Relaxed structures: NaRaIrH6

One point defect at a time was put into NaRaIrH6: Ir-on-Na antisite; Ra vacancy; O interstitial. The perfect cell has 36 atoms. Its lattice was held, and the atoms relaxed.

NaRaIrH6 (F-43m), relaxed in r2SCAN (our DFT code):
{"group": "F-43m", "cell": {"a": 7.977}, "sites": [["H", "24g", 0.0401, 0.25, 0.75], ["Ir", "4d", 0.25, 0.25, 0.75], ["Na", "4a", 0, 0, 0], ["Ra", "4b", 0, 0, 0.5]]}

NaRaIrH6 (F-43m), relaxed in PBEsol (VASP):
{"group": "F-43m", "cell": {"a": 7.888}, "sites": [["H", "24g", 0.037, 0.25, 0.75], ["Ir", "4d", 0.25, 0.25, 0.75], ["Na", "4a", 0, 0, 0], ["Ra", "4b", 0, 0, 0.5]]}

NaRaIrH6 (F-43m), relaxed in PBEsol+D3(BJ)-ATM (our DFT code):
{"group": "F-43m", "cell": {"a": 7.784}, "sites": [["H", "24g", 0.0347, 0.25, 0.75], ["Ir", "4d", 0.25, 0.25, 0.75], ["Na", "4a", 0, 0, 0], ["Ra", "4b", 0, 0, 0.5]]}

NaRaIrH6 (F-43m), relaxed in r2SCAN+rVV10 (our DFT code):
{"group": "F-43m", "cell": {"a": 7.924}, "sites": [["H", "24g", 0.0386, 0.25, 0.75], ["Ir", "4d", 0.25, 0.25, 0.75], ["Na", "4a", 0, 0, 0], ["Ra", "4b", 0, 0, 0.5]]}

A neutral Ir-on-Na antisite in NaRaIrH6 (F-43m), 36-atom cell, spin-polarized, relaxed in r2SCAN (our DFT code):
{"group": "P-43m", "cell": {"a": 7.977}, "sites": [["H", "12i", 0.0355, 0.2471, 0.7529], ["H", "12i", 0.248, 0.248, 0.5444], ["Ir", "1a", 0, 0, 0], ["Ir", "4e", 0.2452, 0.2452, 0.7548], ["Na", "3c", 0, 0.5, 0.5], ["Ra", "1b", 0.5, 0.5, 0.5], ["Ra", "3d", 0, 0, 0.5]]}

A neutral Ir-on-Na antisite in NaRaIrH6 (F-43m), 36-atom cell, spin-polarized, relaxed in PBEsol (VASP):
{"group": "P-43m", "cell": {"a": 7.888}, "sites": [["H", "12i", 0.0282, 0.2379, 0.7621], ["H", "12i", 0.2463, 0.2463, 0.545], ["Ir", "1a", 0, 0, 0], ["Ir", "4e", 0.2413, 0.2413, 0.7587], ["Na", "3c", 0, 0.5, 0.5], ["Ra", "1b", 0.5, 0.5, 0.5], ["Ra", "3d", 0, 0, 0.5]]}

A neutral Ir-on-Na antisite in NaRaIrH6 (F-43m), 36-atom cell, spin-polarized, relaxed in PBEsol+D3(BJ)-ATM (our DFT code):
{"group": "P-43m", "cell": {"a": 7.784}, "sites": [["H", "12i", 0.0256, 0.2366, 0.7634], ["H", "12i", 0.2466, 0.2466, 0.5428], ["Ir", "1a", 0, 0, 0], ["Ir", "4e", 0.2411, 0.2411, 0.7589], ["Na", "3c", 0, 0.5, 0.5], ["Ra", "1b", 0.5, 0.5, 0.5], ["Ra", "3d", 0, 0, 0.5]]}

A neutral Ir-on-Na antisite in NaRaIrH6 (F-43m), 36-atom cell, spin-polarized, relaxed in r2SCAN+rVV10 (our DFT code):
{"group": "P-43m", "cell": {"a": 7.924}, "sites": [["H", "12i", 0.0336, 0.2461, 0.7539], ["H", "12i", 0.2479, 0.2479, 0.5433], ["Ir", "1a", 0, 0, 0], ["Ir", "4e", 0.2447, 0.2447, 0.7553], ["Na", "3c", 0, 0.5, 0.5], ["Ra", "1b", 0.5, 0.5, 0.5], ["Ra", "3d", 0, 0, 0.5]]}

A neutral Ra vacancy in NaRaIrH6 (F-43m), 36-atom cell, spin-polarized, relaxed in r2SCAN (our DFT code):
{"group": "P-43m", "cell": {"a": 7.977}, "sites": [["H", "12i", 0.0403, 0.248, 0.752], ["H", "12i", 0.2429, 0.2429, 0.5407], ["Ir", "4e", 0.2517, 0.2517, 0.7482], ["Na", "1a", 0, 0, 0], ["Na", "3c", 0, 0.5, 0.5], ["Ra", "3d", 0, 0, 0.5]]}

A neutral Ra vacancy in NaRaIrH6 (F-43m), 36-atom cell, spin-polarized, relaxed in PBEsol (VASP):
{"group": "P-43m", "cell": {"a": 7.888}, "sites": [["H", "12i", 0.0381, 0.2486, 0.7514], ["H", "12i", 0.2427, 0.2427, 0.5368], ["Ir", "4e", 0.2525, 0.2525, 0.7475], ["Na", "1a", 0, 0, 0], ["Na", "3c", 0, 0.5, 0.5], ["Ra", "3d", 0, 0, 0.5]]}

A neutral Ra vacancy in NaRaIrH6 (F-43m), 36-atom cell, spin-polarized, relaxed in PBEsol+D3(BJ)-ATM (our DFT code):
{"group": "P-43m", "cell": {"a": 7.784}, "sites": [["H", "12i", 0.0384, 0.2512, 0.7488], ["H", "12i", 0.2459, 0.2459, 0.5315], ["Ir", "4e", 0.2554, 0.2554, 0.7446], ["Na", "1a", 0, 0, 0], ["Na", "3c", 0, 0.5, 0.5], ["Ra", "3d", 0, 0, 0.5]]}

A neutral Ra vacancy in NaRaIrH6 (F-43m), 36-atom cell, spin-polarized, relaxed in r2SCAN+rVV10 (our DFT code):
{"group": "P-43m", "cell": {"a": 7.924}, "sites": [["H", "12i", 0.0401, 0.2491, 0.7509], ["H", "12i", 0.2443, 0.2443, 0.5378], ["Ir", "4e", 0.2532, 0.2532, 0.7468], ["Na", "1a", 0, 0, 0], ["Na", "3c", 0, 0.5, 0.5], ["Ra", "3d", 0, 0, 0.5]]}

A neutral O interstitial in NaRaIrH6 (F-43m), 36-atom cell, spin-polarized, relaxed in r2SCAN (our DFT code):
{"group": "P-43m", "cell": {"a": 7.977}, "sites": [["H", "6f", 0, 0, 0.2902], ["H", "6g", 0.2898, 0.5, 0.5], ["H", "12h", 0, 0.2099, 0.5], ["Ir", "1b", 0.5, 0.5, 0.5], ["Ir", "3d", 0, 0, 0.5], ["Na", "4e", 0.2493, 0.2493, 0.7507], ["O", "1a", 0, 0, 0], ["Ra", "4e", 0.2473, 0.2473, 0.2473]]}

A neutral O interstitial in NaRaIrH6 (F-43m), 36-atom cell, spin-polarized, relaxed in PBEsol (VASP):
{"group": "P-43m", "cell": {"a": 7.888}, "sites": [["H", "6f", 0, 0, 0.2861], ["H", "6g", 0.2868, 0.5, 0.5], ["H", "12h", 0, 0.213, 0.5], ["Ir", "1b", 0.5, 0.5, 0.5], ["Ir", "3d", 0, 0, 0.5], ["Na", "4e", 0.2488, 0.2488, 0.7512], ["O", "1a", 0, 0, 0], ["Ra", "4e", 0.2469, 0.2469, 0.2469]]}

A neutral O interstitial in NaRaIrH6 (F-43m), 36-atom cell, spin-polarized, relaxed in PBEsol+D3(BJ)-ATM (our DFT code):
{"group": "P-43m", "cell": {"a": 7.784}, "sites": [["H", "6f", 0, 0, 0.2837], ["H", "6g", 0.2845, 0.5, 0.5], ["H", "12h", 0, 0.2153, 0.5], ["Ir", "1b", 0.5, 0.5, 0.5], ["Ir", "3d", 0, 0, 0.5], ["Na", "4e", 0.2491, 0.2491, 0.7509], ["O", "1a", 0, 0, 0], ["Ra", "4e", 0.2472, 0.2472, 0.2472]]}

A neutral O interstitial in NaRaIrH6 (F-43m), 36-atom cell, spin-polarized, relaxed in r2SCAN+rVV10 (our DFT code):
{"group": "P-43m", "cell": {"a": 7.924}, "sites": [["H", "6f", 0, 0, 0.2886], ["H", "6g", 0.2884, 0.5, 0.5], ["H", "12h", 0, 0.2114, 0.5], ["Ir", "1b", 0.5, 0.5, 0.5], ["Ir", "3d", 0, 0, 0.5], ["Na", "4e", 0.2493, 0.2493, 0.7507], ["O", "1a", 0, 0, 0], ["Ra", "4e", 0.2474, 0.2474, 0.2474]]}
